Relaxed structures: amorphous Fe42Ni32B17C9

A learned potential made each cell by melting and quenching, and DFT then relaxed it at 0 K.

A cell of the glass, with its volume free (B16C9Fe41Ni31), relaxed in r2SCAN:
97
Lattice="9.8614 0 0 0 9.8614 0 0 0 9.8614" pbc="T T T"
Fe 8.441 8.294 0.097
Ni 0.271 4.636 0.348
Fe 1.032 8.447 0.334
Fe 7.665 4.426 0.388
Ni 5.183 5.257 0.396
Fe 1.412 2.647 0.486
B 9.576 6.615 0.648
Fe 2.845 4.667 0.704
Fe 5.606 2.843 0.785
C 7.572 2.513 0.945
B 7.738 6.522 0.853
Ni 3.675 8.968 0.941
Ni 7.454 0.553 1.063
Fe 5.98 8.031 1.068
B 9.316 9.502 1.439
Ni 3.567 1.699 1.556
Ni 1.36 6.332 1.73
Ni 3.795 6.642 1.711
Fe 9.321 2.732 1.943
Fe 1.373 0.424 1.98
B 2.352 8.177 2.235
Ni 8.902 5.558 2.311
C 1.694 2.36 2.391
Fe 6.408 5.985 2.538
Fe 7.934 8.077 2.457
B 3.417 0.029 2.718
Fe 5.653 0.509 2.748
Fe 4.576 4.324 2.667
C 4.973 2.432 2.755
Fe 6.953 2.52 2.753
Ni 1.903 4.143 2.988
Ni 0.384 8.095 3.124
Fe 8.686 0.446 3.22
Ni 4.521 8.302 3.237
B 4.489 6.299 3.565
B 0.538 5.985 3.686
Fe 2.49 6.645 3.748
Ni 3.194 1.948 3.84
Fe 0.763 1.784 3.99
B 8.629 2.442 3.97
Fe 2.294 9.2 4.192
C 0.457 9.734 4.203
Fe 7.296 4.291 4.338
Ni 9.723 4.146 4.357
Fe 6.585 8.612 4.411
Ni 8.551 6.558 4.551
Fe 5.3 2.809 4.706
Fe 7.133 1.158 4.916
Fe 3.774 4.91 4.949
B 1.632 5.142 4.908
Fe 5.977 6.283 4.929
Ni 4.528 0.195 5.145
Fe 8.839 8.902 5.236
Ni 3.888 7.478 5.457
Ni 1.027 7.394 5.553
C 3.817 1.995 5.688
Fe 2.001 3.095 5.813
Ni 9.348 2.335 6.018
C 8.636 4.087 5.961
B 5.752 4.472 5.984
Fe 0.997 0.234 6.119
B 2.935 9.093 6.074
B 6.29 9.553 6.267
Ni 7.116 3.05 6.542
Ni 0.274 5.153 6.519
B 9.075 6.975 6.507
Fe 7.54 5.449 6.706
Fe 7.166 7.757 6.735
Fe 2.624 5.858 6.842
Fe 4.134 3.524 6.94
Fe 8.084 0.524 7.063
Ni 5.561 1.354 7.059
Ni 5.003 6.022 7.118
Fe 3.119 0.95 7.197
Fe 4.71 8.665 7.375
B 0.732 6.876 7.479
Ni 2.155 8.326 7.728
Fe 9.435 8.582 7.761
Ni 1.021 1.99 7.929
C 9 1.904 7.969
Fe 9.049 3.787 8.236
Ni 1.833 4.153 8.278
B 1.025 9.851 8.259
Fe 6.057 4.197 8.365
C 5.378 2.388 8.647
B 3.783 4.957 8.552
Ni 8.93 6.248 8.597
Ni 6.76 9.304 8.672
Fe 7.299 2.023 8.931
Fe 6.487 6.774 8.899
Fe 3.886 7.054 9.147
Ni 3.601 2.809 9.151
Ni 1.563 6.367 9.153
C 5.047 8.657 9.338
Ni 4.85 0.707 9.392
Fe 2.427 0.603 9.516
Ni 9.534 0.763 9.56

A cell of the glass, with its volume free (B18C9Fe43Ni33), relaxed in r2SCAN:
103
Lattice="10.0235 0 0 0 10.0235 0 0 0 10.0235" pbc="T T T"
Fe 5.143 2.432 0.063
Fe 5.224 4.901 0.101
Ni 8.57 8.963 0.125
Fe 2.771 5.143 0.192
Fe 1.694 0.328 0.266
Fe 0.943 7.944 0.307
Ni 5.908 0.043 0.36
B 9.564 0.673 0.479
Ni 4.348 8.083 0.459
C 8.868 3.483 0.712
B 7.474 6.084 1.082
B 3.481 1.332 1.174
Fe 0.841 3.966 1.3
Ni 6.702 8.006 1.424
Fe 6.874 2.953 1.677
Ni 2.641 6.931 1.776
Ni 9.097 7.184 1.778
Ni 7.697 0.401 1.886
Fe 3.778 3.429 1.859
Ni 9.266 2.177 2.034
C 2.365 4.994 2.032
B 5.107 9.202 2.02
Fe 0.054 9.609 2.091
Fe 1.677 1.772 2.18
Fe 2.934 9.455 2.183
Fe 8.467 4.722 2.334
Ni 5.935 5.436 2.266
Ni 5.073 1.161 2.363
B 1.166 7.993 2.557
B 8.21 8.698 2.854
Fe 0.688 5.782 2.99
Ni 4.706 7.601 3.1
B 6.995 1.575 3.295
B 10.015 3.69 3.277
Fe 3.643 5.481 3.469
Ni 7.269 6.98 3.505
Fe 5.562 3.445 3.574
Ni 6.382 9.401 3.6
Fe 2.115 3.809 3.716
Ni 3.384 1.767 4.048
B 7.037 4.92 3.968
Ni 9.777 8.022 4.031
Fe 8.8 0.434 4.098
Ni 1.495 9.855 4.112
Ni 2.246 7.457 4.219
Ni 0.456 2.017 4.251
Fe 8.156 3.054 4.34
Fe 3.994 9.425 4.56
C 1.538 5.767 4.721
Ni 5.712 1.424 4.773
Ni 5.453 5.91 4.774
B 5.754 7.884 4.851
Fe 8.572 5.797 5.084
Fe 0.381 4.296 5.253
Fe 7.81 8.407 5.336
Fe 4.269 3.681 5.527
B 2.761 0.647 5.716
B 1.02 0.834 5.819
Ni 2.086 2.668 5.932
Ni 6.719 4.332 5.973
Ni 7.646 0.946 6.094
Fe 2.763 5.501 6.092
Fe 0.433 6.832 6.15
Fe 4.061 7.553 6.25
Ni 5.755 9.45 6.162
Ni 9.71 9.472 6.239
B 8.778 3.931 6.348
Fe 1.959 8.762 6.269
B 6.147 2.437 6.383
Ni 9.784 2.076 6.72
B 4.954 5.369 6.701
Fe 4.256 1.546 6.754
Ni 6.416 6.959 6.802
C 8.38 7.265 6.76
B 3.74 9.596 6.98
Ni 8.298 5.503 7.566
Fe 7.687 2.978 7.719
Ni 0.372 4.316 7.666
Fe 2.059 1.129 7.804
C 0.977 8.26 7.813
Fe 7.687 9.059 7.79
B 8.489 1.077 7.937
Fe 5.28 3.591 7.918
Fe 2.901 4.019 7.928
B 6.289 5.3 8.043
Fe 6.226 1.114 8.147
Fe 1.679 6.361 8.281
Fe 5.287 8.671 8.335
Fe 4.279 6.361 8.405
Ni 9.424 7.466 8.378
C 3.902 2.304 8.468
Ni 2.73 8.566 8.577
Ni 0.029 9.956 8.556
Fe 3.896 0.486 9.236
C 1.341 4.252 9.303
Fe 6.983 6.817 9.29
Fe 0.124 2.443 9.363
C 6.787 8.659 9.576
Fe 7.47 4.332 9.722
C 2.878 7.038 9.847
Ni 7.897 1.698 9.877
Fe 2.518 2.621 9.854
Fe 9.568 5.537 9.92

A cell of the glass, with its volume free (B16C9Fe41Ni31), relaxed in r2SCAN:
97
Lattice="9.8586 0 0 0 9.8586 0 0 0 9.8586" pbc="T T T"
Ni 4.03 3.281 0.147
Fe 3.984 8.168 0.451
Ni 8.081 9.582 0.65
Ni 0.269 1.45 0.688
Ni 0.778 5.015 0.719
B 8.794 5.568 0.714
Ni 6.292 7.897 0.74
Fe 3.194 5.647 0.886
Ni 5.507 5.191 1.006
Ni 9.602 7.439 1.015
Ni 1.833 9.151 1.117
Ni 5.52 0.359 1.24
Fe 2.159 2.681 1.427
B 1.665 6.936 1.421
Ni 6.03 2.874 1.544
B 3.491 0.525 1.591
Fe 8.046 1.71 2.019
Ni 7.64 6.496 2.07
Fe 8.261 4.145 2.349
C 4.393 5.713 2.524
Ni 3.94 3.908 2.582
Fe 9.549 9.775 2.616
B 6.354 0.987 2.941
Fe 1.712 4.913 2.907
Fe 3.082 7.023 2.898
Fe 5.48 7.232 2.864
C 8.856 7.797 2.858
Fe 7.249 8.933 2.893
Fe 2.029 0.632 3.13
Fe 4.393 1.657 3.113
Fe 0.374 2.531 3.129
Ni 0.945 7.882 3.115
Ni 4.171 9.163 3.053
Fe 6.14 4.859 3.304
C 9.781 4.288 3.575
Ni 9.353 6.069 3.678
Ni 6.469 2.649 3.969
C 0.384 0.978 4.193
B 2.618 8.549 4.237
Fe 2.735 2.775 4.408
C 4.689 3.465 4.351
Fe 4.012 5.451 4.628
Ni 5.898 0.107 4.742
Fe 8.378 1.195 4.681
Fe 6.826 6.596 4.792
Fe 8.715 8.131 4.86
Fe 8.469 3.858 4.952
Fe 1.111 4.374 5.139
Ni 1.806 6.682 5.055
Fe 0.942 9.319 5.127
Ni 4.379 7.85 5.235
Ni 3.376 0.295 5.364
C 7.567 9.546 5.534
Ni 4.922 2.171 5.816
Fe 5.834 4.418 5.828
Fe 0.744 1.981 5.86
B 7.02 2.678 5.866
Fe 9.28 5.84 6.045
B 2.525 8.318 6.066
C 2.67 1.935 6.311
B 5.298 6.445 6.416
B 8.642 2.408 6.484
Fe 3.079 3.974 6.54
Fe 6.472 8.362 6.625
B 5.11 0.285 6.744
Ni 8.979 9.442 6.892
Fe 7.03 1.029 6.953
B 1.343 5.633 6.998
B 8.547 7.445 6.955
Ni 0.789 7.653 7.008
Fe 3.281 6.424 7.056
Ni 7.117 5.994 7.181
B 3.667 1.181 7.295
Fe 1.655 0.171 7.41
Fe 0.18 3.862 7.416
Ni 3.764 8.845 7.624
Fe 7.364 3.614 7.742
Ni 5.164 2.153 8.234
Fe 9.385 1.684 8.293
Fe 2.131 2.371 8.273
Ni 4.944 4.77 8.256
Fe 9.431 6.041 8.547
Ni 5.285 7.103 8.493
B 8.012 0.136 8.586
Ni 2.221 4.723 8.684
Fe 7.804 7.882 8.787
Fe 5.902 9.561 8.804
C 3.627 6.178 8.953
Fe 0.219 9.111 9.101
C 2.296 9.06 9.081
Fe 1.866 7.175 9.208
Fe 3.438 0.711 9.439
Ni 7.167 1.782 9.532
B 0.8 3.27 9.539
B 6.078 3.578 9.493
Fe 7.152 5.565 9.45
Ni 8.752 3.62 9.851

A cell of the glass, with its volume free (B18C9Fe43Ni33), relaxed in r2SCAN:
103
Lattice="10.0307 0 0 0 10.0307 0 0 0 10.0307" pbc="T T T"
Ni 2.064 3.437 0.114
C 3.838 4.321 0.077
C 6.808 5.793 0.21
Fe 2.039 8.618 0.34
Ni 0.17 1.18 0.375
Ni 4.461 2.521 0.523
Fe 2.597 1.049 0.612
Fe 5.587 0.112 0.716
Ni 8.065 0.066 0.692
C 8.559 8.247 0.712
Fe 2.772 5.946 0.819
Ni 10.02 4.647 0.906
B 9.013 2.828 1.001
Fe 6.68 7.645 1.025
Ni 4.204 8.204 0.981
Fe 5.534 4.549 1.067
Ni 6.929 2.292 1.247
Fe 0.319 7.15 1.653
Ni 7.605 5.46 1.928
B 3.171 9.549 2.117
Ni 0.999 9.704 2.077
Ni 0.992 2.589 2.196
Ni 3.344 3.834 2.319
B 6.872 0.428 2.383
Fe 4.774 6.43 2.442
Fe 4.449 1.184 2.543
B 5.266 3.043 2.461
B 2.392 1.065 2.749
Fe 8.921 1.2 2.695
C 3.001 5.662 2.711
Fe 8.672 8.645 2.668
Fe 2.629 7.578 2.943
Ni 8.767 3.651 2.983
Fe 1.165 5.209 3.03
Fe 5.416 9.028 3.063
Ni 6.563 2.006 3.617
Fe 5.82 4.654 3.586
Fe 6.836 7.172 3.582
C 7.616 5.024 3.809
Fe 9.09 6.246 3.777
C 0.094 2.682 3.9
Fe 0.69 8.406 4.048
Ni 0.955 0.977 4.136
Ni 3.06 9.677 4.151
Fe 7.464 9.918 4.313
Ni 4.389 2.816 4.4
C 9.366 9.81 4.418
Fe 2.012 3.105 4.453
Ni 3.477 5.296 4.48
Ni 4.565 7.568 4.941
B 2.456 7.981 5.119
Fe 9.928 4.123 5.204
Ni 5.214 0.248 5.289
Fe 8.958 1.785 5.328
Ni 7.268 3.656 5.256
Fe 0.87 6.471 5.346
B 6.404 8.461 5.278
B 6.875 1.54 5.516
B 5.196 4.325 5.535
Fe 8.622 8.107 5.465
C 1.83 4.76 5.552
C 9.047 6.058 5.834
Fe 7.031 6.179 5.754
Ni 3.057 1.378 5.938
Ni 0.4 9.924 6.139
Ni 3.271 3.854 6.468
Fe 2.845 6.44 6.519
Fe 5.347 2.427 6.572
Ni 3.286 9.08 6.592
Fe 7.178 9.976 6.834
Fe 0.996 2.325 6.871
B 6.499 4.272 7.044
Ni 4.936 5.68 6.957
Ni 8.552 4.594 7.135
B 4.653 0.543 7.242
Fe 5.49 8.067 7.187
Fe 1.169 8.03 7.298
Ni 0.967 4.845 7.354
B 9.125 8.912 7.379
Fe 7.713 2.378 7.474
Fe 9.212 6.858 7.569
Fe 9.385 0.775 8.15
Ni 1.747 0.092 8.314
Fe 3.326 2.17 8.26
Fe 6.917 6.106 8.251
B 5.925 9.743 8.506
Ni 5.186 3.978 8.625
Ni 3.011 5.089 8.577
Fe 3.246 7.541 8.609
B 7.414 0.595 8.847
Fe 5.731 1.706 8.808
B 9.572 5.169 8.848
Fe 7.563 8.504 8.794
Fe 9.836 3.167 8.943
B 1.375 1.91 8.958
Ni 3.984 9.794 8.961
Ni 1.041 6.453 9.312
B 5.411 8.326 9.386
Fe 9.906 8.684 9.444
Fe 7.694 4.096 9.607
Fe 4.973 6.299 9.593
B 8.215 1.937 9.652
Ni 8.624 6.487 10.005
